Relaxed structures from a DFT study of BH2 adsorbed on Co(0001)

They can include metastable forms and reference structures, such as a clean host or a free molecule. Learned potentials proposed many of the starting structures, and made any amorphous part.

A slab (BCo64H2, net moment 102.9 μB), relaxed in rev-vdW-DF2 with the first 32 atoms held:
67
Lattice="9.913 0 0 -4.9565 8.5849 0 0 0 22.5" pbc="T T F"
Co 0 1.431 6
Co 2.478 1.431 6
Co 4.957 1.431 6
Co 7.435 1.431 6
Co -1.239 3.577 6
Co 1.239 3.577 6
Co 3.717 3.577 6
Co 6.196 3.577 6
Co -2.478 5.723 6
Co 0 5.723 6
Co 2.478 5.723 6
Co 4.957 5.723 6
Co -3.717 7.87 6
Co -1.239 7.87 6
Co 1.239 7.87 6
Co 3.717 7.87 6
Co 1.239 0.715 8.001
Co 3.717 0.715 8.001
Co 6.196 0.715 8.001
Co 8.674 0.715 8.001
Co 0 2.862 8.001
Co 2.478 2.862 8.001
Co 4.957 2.862 8.001
Co 7.435 2.862 8.001
Co -1.239 5.008 8.001
Co 1.239 5.008 8.001
Co 3.717 5.008 8.001
Co 6.196 5.008 8.001
Co -2.478 7.154 8.001
Co 0 7.154 8.001
Co 2.478 7.154 8.001
Co 4.957 7.154 8.001
Co 0.011 1.422 10.028
Co 2.488 1.429 10.044
Co 4.964 1.426 10.047
Co 7.44 1.423 10.04
Co -1.233 3.57 10.036
Co 1.246 3.574 10.039
Co 3.724 3.574 10.045
Co 6.204 3.574 10.039
Co -2.474 5.72 10.036
Co 0.005 5.719 10.037
Co 2.487 5.721 10.033
Co 4.959 5.719 10.038
Co -3.711 7.874 10.028
Co -1.232 7.867 10.041
Co 1.246 7.868 10.033
Co 3.719 7.864 10.052
Co 1.248 0.716 11.976
Co 3.719 0.71 11.984
Co 6.199 0.723 11.983
Co 8.69 0.734 12.019
Co 0.001 2.851 11.972
Co 2.48 2.859 11.982
Co 4.966 2.862 11.983
Co 7.443 2.855 11.979
Co -1.239 5.002 11.975
Co 1.235 4.995 11.972
Co 3.731 5 11.984
Co 6.199 5.009 11.977
Co 2.438 7.125 12.024
Co 4.984 7.149 12.012
Co -2.482 7.152 11.975
Co -0.01 7.151 11.973
B 3.587 7.78 13.433
H 2.415 7.121 13.619
H 4.018 8.015 14.533

A slab (BCo64H2, net moment 103.2 μB), relaxed in rev-vdW-DF2 with the first 32 atoms held:
67
Lattice="9.913 0 0 -4.9565 8.5849 0 0 0 22.5" pbc="T T F"
Co 0 1.431 6
Co 2.478 1.431 6
Co 4.957 1.431 6
Co 7.435 1.431 6
Co -1.239 3.577 6
Co 1.239 3.577 6
Co 3.717 3.577 6
Co 6.196 3.577 6
Co -2.478 5.723 6
Co 0 5.723 6
Co 2.478 5.723 6
Co 4.957 5.723 6
Co -3.717 7.87 6
Co -1.239 7.87 6
Co 1.239 7.87 6
Co 3.717 7.87 6
Co 1.239 0.715 8.001
Co 3.717 0.715 8.001
Co 6.196 0.715 8.001
Co 8.674 0.715 8.001
Co 0 2.862 8.001
Co 2.478 2.862 8.001
Co 4.957 2.862 8.001
Co 7.435 2.862 8.001
Co -1.239 5.008 8.001
Co 1.239 5.008 8.001
Co 3.717 5.008 8.001
Co 6.196 5.008 8.001
Co -2.478 7.154 8.001
Co 0 7.154 8.001
Co 2.478 7.154 8.001
Co 4.957 7.154 8.001
Co 0.006 1.426 10.037
Co 2.485 1.426 10.026
Co 4.965 1.425 10.035
Co 7.442 1.426 10.038
Co -1.23 3.572 10.041
Co 6.201 3.571 10.04
Co -2.473 5.716 10.044
Co 0.003 5.717 10.033
Co 2.484 5.716 10.04
Co 4.964 5.717 10.034
Co -3.711 7.865 10.041
Co -1.233 7.864 10.042
Co 1.245 7.866 10.031
Co 3.724 7.866 10.032
Co 1.251 3.572 10.054
Co 3.72 3.574 10.053
Co 1.238 0.704 11.969
Co 3.729 0.702 11.971
Co 6.201 0.711 11.973
Co 8.68 0.712 11.974
Co 2.484 2.825 12.034
Co -0.009 2.864 11.99
Co 4.976 2.862 11.985
Co 7.44 2.858 11.977
Co -1.228 5.005 11.981
Co 1.249 5.017 12.018
Co 3.713 5.019 12.023
Co 6.193 5.005 11.982
Co -2.474 7.147 11.983
Co 0.012 7.144 11.976
Co 4.955 7.144 11.975
Co 2.483 7.157 11.968
B 2.461 4.12 13.472
H 2.509 2.785 13.642
H 2.443 4.609 14.569

A slab (BCo64H2, net moment 102.9 μB), relaxed in rev-vdW-DF2 with the first 32 atoms held:
67
Lattice="9.913 0 0 -4.9565 8.5849 0 0 0 22.5" pbc="T T F"
Co 0 1.431 6
Co 2.478 1.431 6
Co 4.957 1.431 6
Co 7.435 1.431 6
Co -1.239 3.577 6
Co 1.239 3.577 6
Co 3.717 3.577 6
Co 6.196 3.577 6
Co -2.478 5.723 6
Co 0 5.723 6
Co 2.478 5.723 6
Co 4.957 5.723 6
Co -3.717 7.87 6
Co -1.239 7.87 6
Co 1.239 7.87 6
Co 3.717 7.87 6
Co 1.239 0.715 8.001
Co 3.717 0.715 8.001
Co 6.196 0.715 8.001
Co 8.674 0.715 8.001
Co 0 2.862 8.001
Co 2.478 2.862 8.001
Co 4.957 2.862 8.001
Co 7.435 2.862 8.001
Co -1.239 5.008 8.001
Co 1.239 5.008 8.001
Co 3.717 5.008 8.001
Co 6.196 5.008 8.001
Co -2.478 7.154 8.001
Co 0 7.154 8.001
Co 2.478 7.154 8.001
Co 4.957 7.154 8.001
Co 0.005 1.424 10.041
Co 2.483 1.425 10.034
Co 4.964 1.427 10.035
Co 7.441 1.429 10.036
Co -1.224 3.578 10.031
Co 1.242 3.571 10.03
Co 3.725 3.573 10.034
Co 6.208 3.576 10.035
Co -2.463 5.724 10.034
Co 2.481 5.715 10.045
Co 4.966 5.719 10.036
Co -3.714 7.866 10.042
Co -1.238 7.862 10.032
Co 1.24 7.863 10.047
Co 3.721 7.864 10.04
Co 0.013 5.724 10.06
Co 1.245 0.713 11.979
Co 3.715 0.734 11.967
Co 6.209 0.736 11.973
Co 8.675 0.713 11.978
Co -0.004 2.839 11.969
Co 2.496 2.844 11.967
Co 4.97 2.864 11.974
Co 7.448 2.868 11.974
Co -1.26 4.987 12.02
Co 1.304 4.954 12.031
Co 3.746 5.002 11.973
Co 6.213 5.008 11.976
Co 4.96 7.149 11.979
Co -2.494 7.154 11.972
Co -0.009 7.235 12.033
Co 2.495 7.158 11.975
B 0.113 5.787 13.309
H 1.012 5.044 13.806
H -0.094 6.926 13.819

A slab (BCo64H2, net moment 103.2 μB), relaxed in rev-vdW-DF2 with the first 32 atoms held:
67
Lattice="9.913 0 0 -4.9565 8.5849 0 0 0 22.5" pbc="T T F"
Co 0 1.431 6
Co 2.478 1.431 6
Co 4.957 1.431 6
Co 7.435 1.431 6
Co -1.239 3.577 6
Co 1.239 3.577 6
Co 3.717 3.577 6
Co 6.196 3.577 6
Co -2.478 5.723 6
Co 0 5.723 6
Co 2.478 5.723 6
Co 4.957 5.723 6
Co -3.717 7.87 6
Co -1.239 7.87 6
Co 1.239 7.87 6
Co 3.717 7.87 6
Co 1.239 0.715 8.001
Co 3.717 0.715 8.001
Co 6.196 0.715 8.001
Co 8.674 0.715 8.001
Co 0 2.862 8.001
Co 2.478 2.862 8.001
Co 4.957 2.862 8.001
Co 7.435 2.862 8.001
Co -1.239 5.008 8.001
Co 1.239 5.008 8.001
Co 3.717 5.008 8.001
Co 6.196 5.008 8.001
Co -2.478 7.154 8.001
Co 0 7.154 8.001
Co 2.478 7.154 8.001
Co 4.957 7.154 8.001
Co 0.01 1.426 10.041
Co 2.485 1.428 10.037
Co 4.964 1.427 10.04
Co 7.444 1.43 10.044
Co -1.231 3.576 10.041
Co 1.247 3.573 10.038
Co 3.724 3.573 10.032
Co 6.206 3.574 10.034
Co 0.009 5.719 10.035
Co 2.484 5.72 10.031
Co 4.966 5.722 10.04
Co -1.231 7.866 10.026
Co 1.247 7.867 10.042
Co 3.725 7.87 10.034
Co -2.474 5.723 10.053
Co -3.708 7.862 10.054
Co 1.232 0.723 11.989
Co 3.727 0.723 11.969
Co 6.204 0.715 11.983
Co 8.681 0.708 11.982
Co 0.005 2.859 11.977
Co 2.484 2.859 11.975
Co 4.964 2.868 11.974
Co 7.435 2.866 11.982
Co -1.231 4.991 11.986
Co 1.245 5.006 11.974
Co 3.717 5.002 11.968
Co 6.183 5.006 12.023
Co 2.492 7.149 11.977
Co 4.953 7.141 12.019
Co -2.444 7.17 12.034
Co 0.017 7.15 11.971
B -3.57 6.537 13.472
H -2.391 7.166 13.64
H 5.91 6.31 14.57
